Relaxed structures from a DFT study of these cases:
- tetrakis(dimethylamido)hafnium adsorbed on a full inhibitor layer of benzaldehyde (bound by benzaldehyde → C7H5O* + ½ H2; 2.5 per nm²) on bare Ru(0001)
- the reaction Hf(NMe2)4 → C8H23HfN4* + H* (by C-H scission; Hf(NMe2)4 = tetrakis(dimethylamido)hafnium) at a full inhibitor layer of benzaldehyde (bound by benzaldehyde → C7H5O* + ½ H2; 2.5 per nm²) on bare Ru(0001)
- the reaction Hf(NMe2)4 → Hf(NMe2)3* + NMe2* (Hf(NMe2)4 = tetrakis(dimethylamido)hafnium) at a full inhibitor layer of benzaldehyde (bound by benzaldehyde → C7H5O* + ½ H2; 2.5 per nm²) on bare Ru(0001)
- the reaction [C7H5O]* + Hf(NMe2)4 → NMe2* + [C7H5O]Hf(NMe2)3* (Hf(NMe2)4 = tetrakis(dimethylamido)hafnium) at a full inhibitor layer of benzaldehyde (bound by benzaldehyde → C7H5O* + ½ H2; 2.5 per nm²) on bare Ru(0001)
- tetrakis(dimethylamido)hafnium adsorbed on a full inhibitor layer of benzaldehyde (bound by benzaldehyde → C7H5O* + ½ H2; 2.5 per nm²), less one molecule per cell, on bare Ru(0001)
- the reaction [C7H5O]* + Hf(NMe2)4 → NMe2* + [C7H5O]Hf(NMe2)3* (Hf(NMe2)4 = tetrakis(dimethylamido)hafnium) at a full inhibitor layer of benzaldehyde (bound by benzaldehyde → C7H5O* + ½ H2; 2.5 per nm²), less one molecule per cell, on bare Ru(0001)
- the reaction Hf(NMe2)4 → C8H23HfN4* + H* (by C-H scission; Hf(NMe2)4 = tetrakis(dimethylamido)hafnium) at a full inhibitor layer of benzaldehyde (bound by benzaldehyde → C7H5O* + ½ H2; 2.5 per nm²), less one molecule per cell, on bare Ru(0001)
- the reaction Hf(NMe2)4 → Hf(NMe2)3* + NMe2* (Hf(NMe2)4 = tetrakis(dimethylamido)hafnium) at a full inhibitor layer of benzaldehyde (bound by benzaldehyde → C7H5O* + ½ H2; 2.5 per nm²), less one molecule per cell, on bare Ru(0001)

They can include metastable forms and reference structures, such as a clean host or a free molecule. Learned potentials proposed many of the starting structures, and made any amorphous part.

A slab (C29H39HfN4O3Ru100), relaxed in r2SCAN+rVV10 with the first 50 atoms held:
176
Lattice="13.485 0 0 -6.7425 11.6784 0 0 0 27.5" pbc="T T F"
Ru 0 1.557 6
Ru 2.697 1.557 6
Ru 5.394 1.557 6
Ru 8.091 1.557 6
Ru 10.788 1.557 6
Ru -1.349 3.893 6
Ru 1.348 3.893 6
Ru 4.045 3.893 6
Ru 6.742 3.893 6
Ru 9.439 3.893 6
Ru -2.697 6.229 6
Ru 0 6.229 6
Ru 2.697 6.229 6
Ru 5.394 6.229 6
Ru 8.091 6.229 6
Ru -4.046 8.564 6
Ru -1.349 8.564 6
Ru 1.348 8.564 6
Ru 4.045 8.564 6
Ru 6.742 8.564 6
Ru -5.394 10.9 6
Ru -2.697 10.9 6
Ru 0 10.9 6
Ru 2.697 10.9 6
Ru 5.394 10.9 6
Ru 1.348 0.779 8.126
Ru 4.045 0.779 8.126
Ru 6.742 0.779 8.126
Ru 9.439 0.779 8.126
Ru 12.136 0.779 8.126
Ru 0 3.114 8.126
Ru 2.697 3.114 8.126
Ru 5.394 3.114 8.126
Ru 8.091 3.114 8.126
Ru 10.788 3.114 8.126
Ru -1.349 5.45 8.126
Ru 1.348 5.45 8.126
Ru 4.045 5.45 8.126
Ru 6.742 5.45 8.126
Ru 9.439 5.45 8.126
Ru -2.697 7.786 8.126
Ru 0 7.786 8.126
Ru 2.697 7.786 8.126
Ru 5.394 7.786 8.126
Ru 8.091 7.786 8.126
Ru -4.046 10.121 8.126
Ru -1.349 10.121 8.126
Ru 1.348 10.121 8.126
Ru 4.045 10.121 8.126
Ru 6.742 10.121 8.126
Ru 8.09 1.547 10.215
Ru 0.007 1.564 10.218
Ru 2.7 1.553 10.228
Ru 5.404 1.562 10.238
Ru 10.787 1.565 10.244
Ru -1.347 3.9 10.238
Ru 1.354 3.896 10.249
Ru 4.05 3.894 10.25
Ru 6.753 3.89 10.24
Ru 9.449 3.899 10.244
Ru -2.695 6.239 10.231
Ru 2.713 6.227 10.246
Ru 5.386 6.233 10.242
Ru 8.084 6.229 10.229
Ru -4.043 8.566 10.244
Ru 1.352 8.556 10.232
Ru 4.05 8.57 10.239
Ru -2.69 10.878 10.248
Ru 5.388 10.91 10.244
Ru 0.004 6.222 10.255
Ru -1.336 8.572 10.263
Ru 6.736 8.569 10.251
Ru -5.39 10.901 10.259
Ru -0.008 10.872 10.263
Ru 2.693 10.897 10.26
Ru 4.082 0.784 12.237
Ru 6.759 0.765 12.245
Ru 12.171 0.779 12.316
Ru 1.364 0.857 12.283
Ru 5.42 3.081 12.302
Ru 8.115 3.076 12.305
Ru 10.781 3.119 12.333
Ru -1.384 5.496 12.35
Ru 4.024 5.479 12.278
Ru 9.408 5.468 12.313
Ru -2.652 7.765 12.281
Ru -0.036 7.77 12.294
Ru 2.714 7.781 12.268
Ru 5.39 7.754 12.306
Ru 8.084 7.816 12.325
Ru 6.731 10.122 12.34
Ru 9.414 0.791 12.355
Ru 0.024 3.107 12.379
Ru 2.729 3.075 12.393
Ru 6.713 5.441 12.356
Ru 1.366 5.472 12.35
Ru -3.959 10.096 12.365
Ru -1.374 10.135 12.404
Ru 1.343 10.067 12.411
Ru 4.024 10.11 12.389
H -5.255 10.971 13.155
C 7.088 3.622 13.963
C -1.342 4.235 13.965
C 5.411 11.247 13.983
H 4.175 0.909 14.194
O 5.997 3.052 14.374
O 11.19 3.473 14.395
C 0.047 4.022 14.394
C 7.418 4.99 14.379
C 8.811 5.427 14.418
C -3.369 10.118 14.436
O 6.353 10.484 14.428
C 4.02 11.056 14.401
C 8.495 0.333 14.492
C 9.894 0.542 14.466
C 1.935 2.432 14.526
C 0.509 2.676 14.521
C 2.863 3.518 14.534
C 2.366 4.874 14.505
C 0.974 5.147 14.457
C 6.329 5.915 14.501
C 9.035 6.837 14.463
C 6.597 7.32 14.477
C 7.956 7.778 14.495
C 2.072 9.541 14.538
C 3.51 9.723 14.522
C 1.208 10.669 14.518
N -1.97 10.533 14.582
H 5.825 0.685 14.835
H 7.864 1.156 14.812
H 10.318 1.476 14.815
H 9.553 4.754 14.837
H 5.353 5.55 14.798
H 3.033 5.666 14.837
H 0.608 6.086 14.846
H -3.462 7.177 14.759
H 5.846 8.03 14.811
H 8.116 8.788 14.839
H -3.469 9.077 14.773
C 4.819 0.277 14.871
H 2.271 1.463 14.88
H -0.168 1.9 14.855
H 3.875 3.355 14.886
H 1.677 8.596 14.899
H 4.142 8.935 14.907
H 0.2 10.532 14.873
H -4.063 10.756 15
H -1.627 6.285 15.509
H -0.554 7.671 15.63
H 4.369 0.53 15.855
C -1.195 6.999 16.226
Hf -2.018 9.74 16.654
H -0.543 6.437 16.911
N -2.2 7.761 16.935
H -4.931 9.426 16.9
H 7.918 0.076 17.141
H 9.852 6.215 17.08
H -5.427 11.109 17.11
H 6.248 0.652 17.213
H 1.679 9.409 17.518
N -0.261 10.248 17.516
C -4.837 10.295 17.559
C 0.209 11.615 17.646
C -3.094 6.932 17.713
N -3.445 10.665 17.751
H 0.375 8.298 17.992
C 0.723 9.329 18.058
H -3.827 7.551 18.233
H 2.923 0.995 18.302
H -2.54 6.355 18.466
H -5.309 10.029 18.515
C 3.431 0.092 18.675
H 7.09 0.208 18.703
H 4.482 0.336 18.837
H 0.926 9.547 19.116
H -3.753 11.53 19.651

A slab (C29H39HfN4O3Ru100), relaxed in r2SCAN+rVV10 with the first 50 atoms held:
176
Lattice="13.485 0 0 -6.7425 11.6784 0 0 0 27.5" pbc="T T F"
Ru 0 1.557 6
Ru 2.697 1.557 6
Ru 5.394 1.557 6
Ru 8.091 1.557 6
Ru 10.788 1.557 6
Ru -1.349 3.893 6
Ru 1.348 3.893 6
Ru 4.045 3.893 6
Ru 6.742 3.893 6
Ru 9.439 3.893 6
Ru -2.697 6.229 6
Ru 0 6.229 6
Ru 2.697 6.229 6
Ru 5.394 6.229 6
Ru 8.091 6.229 6
Ru -4.046 8.564 6
Ru -1.349 8.564 6
Ru 1.348 8.564 6
Ru 4.045 8.564 6
Ru 6.742 8.564 6
Ru -5.394 10.9 6
Ru -2.697 10.9 6
Ru 0 10.9 6
Ru 2.697 10.9 6
Ru 5.394 10.9 6
Ru 1.348 0.779 8.126
Ru 4.045 0.779 8.126
Ru 6.742 0.779 8.126
Ru 9.439 0.779 8.126
Ru 12.136 0.779 8.126
Ru 0 3.114 8.126
Ru 2.697 3.114 8.126
Ru 5.394 3.114 8.126
Ru 8.091 3.114 8.126
Ru 10.788 3.114 8.126
Ru -1.349 5.45 8.126
Ru 1.348 5.45 8.126
Ru 4.045 5.45 8.126
Ru 6.742 5.45 8.126
Ru 9.439 5.45 8.126
Ru -2.697 7.786 8.126
Ru 0 7.786 8.126
Ru 2.697 7.786 8.126
Ru 5.394 7.786 8.126
Ru 8.091 7.786 8.126
Ru -4.046 10.121 8.126
Ru -1.349 10.121 8.126
Ru 1.348 10.121 8.126
Ru 4.045 10.121 8.126
Ru 6.742 10.121 8.126
Ru 8.089 1.548 10.215
Ru 0.007 1.563 10.218
Ru 2.701 1.553 10.229
Ru 5.405 1.562 10.238
Ru 10.787 1.565 10.244
Ru -1.348 3.901 10.238
Ru 1.354 3.896 10.248
Ru 6.752 3.891 10.24
Ru 9.449 3.898 10.243
Ru -2.694 6.239 10.231
Ru 2.714 6.227 10.245
Ru 5.386 6.233 10.242
Ru 8.084 6.23 10.229
Ru -4.044 8.566 10.245
Ru 1.352 8.556 10.231
Ru 4.049 8.57 10.238
Ru -2.69 10.878 10.248
Ru 5.388 10.91 10.244
Ru 4.05 3.894 10.25
Ru 0.005 6.222 10.255
Ru -1.337 8.572 10.263
Ru 6.737 8.569 10.252
Ru -5.39 10.901 10.259
Ru -0.007 10.872 10.263
Ru 2.694 10.897 10.26
Ru 4.083 0.784 12.237
Ru 6.759 0.765 12.245
Ru 12.171 0.779 12.315
Ru 1.364 0.857 12.283
Ru 5.42 3.08 12.302
Ru 8.115 3.076 12.304
Ru 10.781 3.119 12.332
Ru -1.383 5.496 12.35
Ru 1.366 5.472 12.349
Ru 4.025 5.48 12.278
Ru 9.41 5.468 12.313
Ru -2.652 7.764 12.281
Ru -0.037 7.77 12.294
Ru 2.714 7.781 12.268
Ru 5.388 7.754 12.303
Ru 8.082 7.816 12.328
Ru 6.731 10.123 12.339
Ru 9.415 0.791 12.355
Ru 0.023 3.107 12.379
Ru 2.729 3.075 12.392
Ru 6.712 5.442 12.358
Ru -3.958 10.096 12.365
Ru -1.373 10.134 12.403
Ru 1.344 10.066 12.41
Ru 4.025 10.11 12.39
H -5.254 10.972 13.156
C 7.089 3.618 13.964
C -1.34 4.235 13.965
C 5.412 11.247 13.983
H 4.172 0.906 14.194
O 5.999 3.049 14.377
O 11.192 3.472 14.395
C 0.049 4.019 14.393
C 7.421 4.986 14.378
C 8.815 5.421 14.418
C -3.366 10.113 14.436
O 6.354 10.485 14.429
C 4.021 11.055 14.401
C 8.494 0.33 14.491
C 9.893 0.54 14.465
C 1.93 2.421 14.524
C 0.506 2.671 14.52
C 2.862 3.504 14.534
C 2.371 4.861 14.504
C 0.98 5.141 14.456
C 6.334 5.912 14.499
C 9.042 6.83 14.465
C 6.605 7.317 14.471
C 7.965 7.773 14.496
C 2.074 9.538 14.537
C 3.512 9.722 14.521
C 1.208 10.665 14.517
N -1.968 10.531 14.58
H 5.823 0.686 14.835
H 7.862 1.152 14.812
H 10.316 1.474 14.816
H 9.556 4.745 14.835
H 5.357 5.551 14.8
H 3.042 5.65 14.833
H 0.62 6.081 14.848
H -3.455 7.168 14.763
H 5.855 8.031 14.8
H 8.125 8.782 14.845
H -3.462 9.071 14.771
C 4.818 0.275 14.87
H 2.263 1.45 14.876
H -0.175 1.898 14.854
H 3.874 3.337 14.886
H 1.68 8.592 14.898
H 4.145 8.935 14.909
H 0.201 10.527 14.873
H -4.062 10.748 15.002
H -1.617 6.283 15.51
H -0.548 7.673 15.616
H 4.366 0.527 15.854
C -1.182 7.001 16.22
Hf -2.014 9.741 16.653
H -0.523 6.444 16.903
N -2.185 7.762 16.934
H -4.923 9.407 16.905
H 7.913 0.093 17.142
H 9.872 6.212 17.09
H -5.432 11.086 17.114
H 6.241 0.663 17.213
H 1.684 9.429 17.513
N -0.26 10.259 17.516
C -4.835 10.278 17.563
C 0.205 11.628 17.647
C -3.07 6.931 17.719
N -3.446 10.658 17.752
H 0.385 8.311 17.984
C 0.729 9.343 18.053
H -3.8 7.547 18.246
H 2.908 0.985 18.302
H -2.509 6.355 18.468
H -5.303 10.008 18.52
C 3.424 0.086 18.675
H 7.085 0.221 18.703
H 4.473 0.338 18.836
H 0.932 9.56 19.111
H -3.757 11.522 19.652

A slab (C29H39HfN4O3Ru100), relaxed in r2SCAN+rVV10 with the first 50 atoms held:
176
Lattice="13.485 0 0 -6.7425 11.6784 0 0 0 27.5" pbc="T T F"
Ru 0 1.557 6
Ru 2.697 1.557 6
Ru 5.394 1.557 6
Ru 8.091 1.557 6
Ru 10.788 1.557 6
Ru -1.349 3.893 6
Ru 1.348 3.893 6
Ru 4.045 3.893 6
Ru 6.742 3.893 6
Ru 9.439 3.893 6
Ru -2.697 6.229 6
Ru 0 6.229 6
Ru 2.697 6.229 6
Ru 5.394 6.229 6
Ru 8.091 6.229 6
Ru -4.046 8.564 6
Ru -1.349 8.564 6
Ru 1.348 8.564 6
Ru 4.045 8.564 6
Ru 6.742 8.564 6
Ru -5.394 10.9 6
Ru -2.697 10.9 6
Ru 0 10.9 6
Ru 2.697 10.9 6
Ru 5.394 10.9 6
Ru 1.348 0.779 8.126
Ru 4.045 0.779 8.126
Ru 6.742 0.779 8.126
Ru 9.439 0.779 8.126
Ru 12.136 0.779 8.126
Ru 0 3.114 8.126
Ru 2.697 3.114 8.126
Ru 5.394 3.114 8.126
Ru 8.091 3.114 8.126
Ru 10.788 3.114 8.126
Ru -1.349 5.45 8.126
Ru 1.348 5.45 8.126
Ru 4.045 5.45 8.126
Ru 6.742 5.45 8.126
Ru 9.439 5.45 8.126
Ru -2.697 7.786 8.126
Ru 0 7.786 8.126
Ru 2.697 7.786 8.126
Ru 5.394 7.786 8.126
Ru 8.091 7.786 8.126
Ru -4.046 10.121 8.126
Ru -1.349 10.121 8.126
Ru 1.348 10.121 8.126
Ru 4.045 10.121 8.126
Ru 6.742 10.121 8.126
Ru 2.697 1.55 10.232
Ru 8.081 1.55 10.216
Ru 0.012 1.556 10.226
Ru 5.399 1.554 10.249
Ru 10.782 1.567 10.247
Ru -1.361 3.911 10.248
Ru 1.348 3.897 10.233
Ru 4.062 3.899 10.244
Ru 6.759 3.887 10.237
Ru 2.704 6.227 10.241
Ru 5.391 6.241 10.238
Ru 8.092 6.232 10.236
Ru -2.702 6.252 10.249
Ru -1.355 8.566 10.237
Ru 1.357 8.564 10.24
Ru 4.05 8.572 10.246
Ru -5.392 10.916 10.247
Ru 5.391 10.907 10.24
Ru 9.444 3.904 10.255
Ru 0.001 6.212 10.252
Ru -4.045 8.55 10.255
Ru 6.737 8.569 10.252
Ru -2.679 10.902 10.253
Ru 0.001 10.895 10.252
Ru 2.698 10.898 10.256
Ru 4.083 0.762 12.27
Ru 6.717 0.754 12.28
Ru 9.413 0.791 12.347
Ru 12.155 0.768 12.308
Ru 2.782 3.115 12.321
Ru 5.423 3.078 12.303
Ru 8.116 3.077 12.323
Ru 10.757 3.116 12.339
Ru 1.365 5.437 12.344
Ru 4.038 5.474 12.27
Ru 6.731 5.451 12.349
Ru 9.417 5.472 12.329
Ru 0.018 7.742 12.265
Ru 2.716 7.749 12.273
Ru 5.393 7.758 12.303
Ru 8.074 7.833 12.349
Ru -1.363 10.071 12.339
Ru -4.044 10.166 12.254
Ru 6.772 10.156 12.31
Ru 1.398 0.829 12.352
Ru -0.012 3.109 12.363
Ru -1.34 5.465 12.364
Ru -2.649 7.86 12.358
Ru 1.341 10.075 12.401
Ru 4.013 10.105 12.403
C 5.364 11.216 13.944
C 7.064 3.677 13.961
C -1.133 4.213 13.959
N -1.981 9.03 14.104
C 9.855 0.526 14.447
O 5.957 3.13 14.365
C 0.201 3.743 14.399
C 2.656 3.948 14.436
C 1.369 4.637 14.388
C 7.418 5.041 14.371
C 8.82 5.448 14.433
C 6.672 7.403 14.445
H -0.331 7.7 14.413
H -3.688 10.285 14.423
O 6.367 10.522 14.383
C 3.983 11.035 14.403
C 8.45 0.348 14.484
C 1.636 1.647 14.463
C 0.348 2.299 14.46
C 2.796 2.531 14.462
O 11.309 3.508 14.515
C 6.358 6.002 14.475
C 9.084 6.842 14.522
C 8.042 7.821 14.521
C 2.001 9.558 14.539
C 3.445 9.715 14.522
C 1.147 10.696 14.52
H -0.513 1.679 14.702
H 3.525 4.526 14.744
H 7.815 1.172 14.796
H 10.292 1.455 14.785
H 3.755 2.13 14.777
H 5.369 5.684 14.783
H -3.412 7.144 14.836
H 5.931 8.137 14.753
H 9.542 4.761 14.857
H 1.61 8.613 14.897
H 8.231 8.818 14.891
H 4.055 8.907 14.908
H 0.122 10.609 14.853
H 1.719 0.701 14.993
H 1.294 5.544 14.985
C -1.073 8.296 14.975
C -2.87 9.791 14.979
H -2.317 10.597 15.483
H -1.635 7.574 15.584
H -0.536 8.955 15.67
H -3.32 9.152 15.752
H 8.979 2.711 16.046
H -0.733 5.887 16.371
Hf -1.616 3.194 16.54
H 8.156 4.1 16.748
H 6.626 11.449 16.652
H 0.593 1.35 17.019
C 8.878 3.301 16.963
H 0.88 5.959 17.087
H 4.18 11.133 17.107
N 11.974 1.282 17.177
C -0.204 0.654 17.298
C -0.161 5.66 17.279
N 10.156 3.839 17.39
H 9.944 0.868 17.525
N -0.27 4.256 17.608
C 10.924 0.408 17.655
H 8.434 2.654 17.734
H -0.547 6.304 18.084
H 9.363 5.606 18.227
H -0.017 0.342 18.337
H 1.633 4.047 18.501
C 9.991 4.746 18.505
H 11.054 0.178 18.722
C 0.568 3.885 18.725
H -2.527 5.117 18.845
H 0.429 2.833 18.977
H 9.5 4.249 19.355
H 0.328 4.48 19.618

A slab (C29H39HfN4O3Ru100), relaxed in r2SCAN+rVV10 with the first 50 atoms held:
176
Lattice="13.485 0 0 -6.7425 11.6784 0 0 0 27.5" pbc="T T F"
Ru 0 1.557 6
Ru 2.697 1.557 6
Ru 5.394 1.557 6
Ru 8.091 1.557 6
Ru 10.788 1.557 6
Ru -1.349 3.893 6
Ru 1.348 3.893 6
Ru 4.045 3.893 6
Ru 6.742 3.893 6
Ru 9.439 3.893 6
Ru -2.697 6.229 6
Ru 0 6.229 6
Ru 2.697 6.229 6
Ru 5.394 6.229 6
Ru 8.091 6.229 6
Ru -4.046 8.564 6
Ru -1.349 8.564 6
Ru 1.348 8.564 6
Ru 4.045 8.564 6
Ru 6.742 8.564 6
Ru -5.394 10.9 6
Ru -2.697 10.9 6
Ru 0 10.9 6
Ru 2.697 10.9 6
Ru 5.394 10.9 6
Ru 1.348 0.779 8.126
Ru 4.045 0.779 8.126
Ru 6.742 0.779 8.126
Ru 9.439 0.779 8.126
Ru 12.136 0.779 8.126
Ru 0 3.114 8.126
Ru 2.697 3.114 8.126
Ru 5.394 3.114 8.126
Ru 8.091 3.114 8.126
Ru 10.788 3.114 8.126
Ru -1.349 5.45 8.126
Ru 1.348 5.45 8.126
Ru 4.045 5.45 8.126
Ru 6.742 5.45 8.126
Ru 9.439 5.45 8.126
Ru -2.697 7.786 8.126
Ru 0 7.786 8.126
Ru 2.697 7.786 8.126
Ru 5.394 7.786 8.126
Ru 8.091 7.786 8.126
Ru -4.046 10.121 8.126
Ru -1.349 10.121 8.126
Ru 1.348 10.121 8.126
Ru 4.045 10.121 8.126
Ru 6.742 10.121 8.126
Ru 8.081 1.549 10.212
Ru 0.009 1.573 10.221
Ru 2.702 1.555 10.238
Ru 5.391 1.554 10.247
Ru 10.785 1.566 10.246
Ru -1.348 3.903 10.242
Ru 6.753 3.885 10.241
Ru -2.703 6.248 10.244
Ru 2.713 6.224 10.244
Ru 5.388 6.23 10.242
Ru 8.087 6.229 10.237
Ru -1.358 8.565 10.235
Ru 1.355 8.562 10.232
Ru 4.049 8.572 10.243
Ru -2.68 10.902 10.25
Ru 5.391 10.912 10.24
Ru 1.354 3.889 10.258
Ru 4.055 3.889 10.251
Ru 9.446 3.903 10.253
Ru 0.003 6.208 10.253
Ru -4.048 8.551 10.25
Ru 6.735 8.569 10.253
Ru -5.398 10.905 10.254
Ru 0 10.893 10.254
Ru 2.697 10.898 10.253
Ru 4.078 0.749 12.274
Ru 1.382 0.778 12.268
Ru 6.714 0.754 12.277
Ru 9.41 0.788 12.342
Ru 12.17 0.785 12.308
Ru 5.418 3.06 12.318
Ru 8.122 3.074 12.309
Ru 10.769 3.095 12.335
Ru -1.371 5.463 12.338
Ru 4.025 5.476 12.279
Ru 9.416 5.471 12.327
Ru 0.001 7.752 12.259
Ru 2.72 7.784 12.264
Ru 5.383 7.752 12.295
Ru 8.068 7.83 12.349
Ru -1.373 10.08 12.335
Ru 6.765 10.149 12.316
Ru -4.053 10.173 12.255
Ru 0.02 3.119 12.436
Ru 2.739 3.054 12.408
Ru 6.72 5.442 12.358
Ru 1.379 5.469 12.359
Ru -2.648 7.855 12.355
Ru 1.346 10.075 12.401
Ru 4.025 10.113 12.393
C -1.227 4.229 13.949
C 7.11 3.647 13.964
C 5.414 11.277 13.966
N -1.968 9.027 14.097
H -0.188 7.874 14.343
C 9.875 0.529 14.442
O 6.029 3.069 14.383
C 0.15 4.025 14.42
C 7.451 5.014 14.376
C 8.849 5.43 14.436
O 6.398 10.545 14.39
C 4.024 11.057 14.391
C 8.474 0.326 14.48
C 2.097 2.48 14.533
C 0.655 2.67 14.504
C 2.981 3.597 14.538
C 2.453 4.938 14.493
C 1.051 5.172 14.472
C 6.384 5.965 14.488
C 9.109 6.825 14.513
C 6.694 7.367 14.458
C 8.058 7.798 14.519
C 2.07 9.543 14.538
C 3.51 9.728 14.517
H -3.685 10.245 14.469
C 1.192 10.664 14.522
O 11.301 3.458 14.555
H 7.824 1.138 14.793
H 10.298 1.467 14.773
H 0.015 1.837 14.79
H 5.399 5.635 14.799
H 3.1 5.75 14.818
H -3.389 7.133 14.826
H 5.947 8.099 14.756
H 2.48 1.521 14.868
H 4.004 3.459 14.866
H 9.575 4.742 14.853
H 0.658 6.084 14.9
C -1.025 8.295 14.928
H 1.699 8.594 14.907
H 8.242 8.796 14.889
H 4.137 8.935 14.907
H 0.175 10.56 14.872
C -2.855 9.751 15.004
H -1.51 7.444 15.423
H -2.303 10.551 15.517
H -0.58 8.929 15.709
H -3.284 9.088 15.768
H 9.018 2.744 15.9
Hf -1.53 3.144 16.545
H -6.459 11.459 16.522
H 0.929 1.393 16.854
C 8.919 3.113 16.924
H 8.202 3.945 16.894
H -1.587 5.898 17.022
H 0.126 6.368 17.009
H 4.651 11.007 16.99
N 12.317 1.224 17.061
C 0.173 0.666 17.162
H 10.32 0.668 17.42
C 11.33 0.276 17.543
H 8.472 2.312 17.532
N 10.199 3.541 17.458
C -0.624 5.754 17.531
N -0.26 4.353 17.558
H 1.833 4.637 17.6
H 0.398 0.377 18.198
H 1.265 3.081 18.232
C 1.031 4.144 18.171
H -0.736 6.163 18.546
H 11.482 0.051 18.609
H 9.402 5.072 18.68
C 10.034 4.175 18.752
H -2.485 4.463 19.167
H 1.058 4.551 19.192
H 9.55 3.493 19.466

A slab (C29H39HfN4O3Ru100), relaxed in r2SCAN+rVV10 with the first 50 atoms held:
176
Lattice="13.485 0 0 -6.7425 11.6784 0 0 0 27.5" pbc="T T F"
Ru 0 1.557 6
Ru 2.697 1.557 6
Ru 5.394 1.557 6
Ru 8.091 1.557 6
Ru 10.788 1.557 6
Ru -1.349 3.893 6
Ru 1.348 3.893 6
Ru 4.045 3.893 6
Ru 6.742 3.893 6
Ru 9.439 3.893 6
Ru -2.697 6.229 6
Ru 0 6.229 6
Ru 2.697 6.229 6
Ru 5.394 6.229 6
Ru 8.091 6.229 6
Ru -4.046 8.564 6
Ru -1.349 8.564 6
Ru 1.348 8.564 6
Ru 4.045 8.564 6
Ru 6.742 8.564 6
Ru -5.394 10.9 6
Ru -2.697 10.9 6
Ru 0 10.9 6
Ru 2.697 10.9 6
Ru 5.394 10.9 6
Ru 1.348 0.779 8.126
Ru 4.045 0.779 8.126
Ru 6.742 0.779 8.126
Ru 9.439 0.779 8.126
Ru 12.136 0.779 8.126
Ru 0 3.114 8.126
Ru 2.697 3.114 8.126
Ru 5.394 3.114 8.126
Ru 8.091 3.114 8.126
Ru 10.788 3.114 8.126
Ru -1.349 5.45 8.126
Ru 1.348 5.45 8.126
Ru 4.045 5.45 8.126
Ru 6.742 5.45 8.126
Ru 9.439 5.45 8.126
Ru -2.697 7.786 8.126
Ru 0 7.786 8.126
Ru 2.697 7.786 8.126
Ru 5.394 7.786 8.126
Ru 8.091 7.786 8.126
Ru -4.046 10.121 8.126
Ru -1.349 10.121 8.126
Ru 1.348 10.121 8.126
Ru 4.045 10.121 8.126
Ru 6.742 10.121 8.126
Ru 8.082 1.547 10.216
Ru 0.007 1.576 10.243
Ru 2.703 1.566 10.241
Ru -1.345 3.895 10.232
Ru 4.057 3.893 10.241
Ru 6.755 3.887 10.24
Ru 9.447 3.891 10.244
Ru -2.701 6.232 10.233
Ru -0.007 6.218 10.237
Ru 2.713 6.231 10.244
Ru 5.39 6.229 10.241
Ru 8.086 6.225 10.244
Ru -4.055 8.566 10.244
Ru -1.349 8.566 10.247
Ru 1.353 8.56 10.226
Ru 4.048 8.581 10.247
Ru 6.735 8.572 10.25
Ru 5.398 10.914 10.245
Ru 5.385 1.551 10.26
Ru 10.786 1.552 10.256
Ru 1.351 3.893 10.259
Ru -5.381 10.889 10.258
Ru -2.705 10.888 10.257
Ru -0.001 10.885 10.252
Ru 2.698 10.891 10.254
Ru 6.729 0.748 12.271
Ru 1.358 0.785 12.255
Ru 4.068 0.773 12.276
Ru 9.41 0.781 12.341
Ru 12.165 0.781 12.333
Ru 5.408 3.062 12.31
Ru 8.102 3.056 12.313
Ru 10.786 3.092 12.332
Ru -1.39 5.479 12.339
Ru 1.364 5.508 12.347
Ru 4.026 5.47 12.27
Ru 9.426 5.463 12.348
Ru -2.653 7.763 12.273
Ru -0.062 7.775 12.27
Ru 2.727 7.802 12.259
Ru 5.376 7.754 12.278
Ru 8.066 7.802 12.34
Ru -1.345 10.102 12.277
Ru 6.774 10.128 12.32
Ru 0.059 3.111 12.408
Ru 2.733 3.121 12.401
Ru 6.727 5.447 12.365
Ru 1.316 10.049 12.429
Ru -4.009 10.126 12.373
Ru 4.05 10.116 12.45
C 7.036 3.577 13.965
C -1.312 4.192 13.95
C 5.295 11.233 13.955
H 3.614 0.599 14.438
O 5.933 3.047 14.385
O 11.263 3.391 14.398
C 0.087 4.176 14.403
C 2.955 4.258 14.448
C 7.443 4.926 14.379
C 0.784 5.453 14.443
C 6.884 7.326 14.442
N -3.866 10.293 14.428
C 3.927 11.017 14.428
C 8.36 0.237 14.499
H 1.812 0.408 14.495
C 9.756 0.483 14.468
C 0.816 2.955 14.541
C 8.863 5.232 14.466
C 2.201 5.495 14.456
C 6.449 5.953 14.483
C 9.249 6.589 14.515
C 8.273 7.654 14.491
C 1.993 9.456 14.526
C 3.433 9.661 14.513
O 6.343 10.531 14.536
C 1.105 10.57 14.548
C 2.271 3.014 14.558
H -1.765 10.275 14.623
H 6.157 8.103 14.685
H 7.692 1.045 14.787
H 10.14 1.433 14.817
H 3.99 4.265 14.773
H 9.536 4.465 14.83
H 5.447 5.722 14.822
H 0.208 6.316 14.762
H 2.707 6.398 14.786
H -3.229 6.816 14.846
H -4.912 8.653 14.801
H -2.547 8.693 14.809
C -3.981 11.643 14.84
H 0.321 2.073 14.924
H 1.614 8.503 14.885
H 4.062 8.881 14.926
H 0.101 10.43 14.924
H 2.817 2.219 15.038
C -2.672 9.755 15.022
H 12.057 1.483 15.806
H 2.814 0.082 15.937
H -2.66 9.909 16.112
Hf 6.477 10.252 16.59
H 4.302 7.078 16.812
C 12.1 1.513 16.894
H 6.044 7.174 17.093
H 8.101 7.613 17.084
H -0.826 2.415 17.179
H 2.907 9.039 17.177
H 11.07 1.632 17.262
N 5.02 9.012 17.275
N 12.712 0.317 17.43
C 5.081 7.572 17.416
H -3.759 8.216 17.381
N -5.284 9.678 17.516
H 3.652 10.588 17.582
C 8.674 8.318 17.687
C 3.733 9.51 17.73
H -3.434 10.546 18.071
H -4.832 11.62 18.209
C -4.501 10.587 18.335
H 4.923 7.262 18.459
H 8.604 8.001 18.738
H 3.578 9.293 18.797
C 12.721 0.308 18.884
H 11.706 0.437 19.284
H -0.138 1.114 19.288
H 6.367 11.038 19.271
H -4.576 10.334 19.404
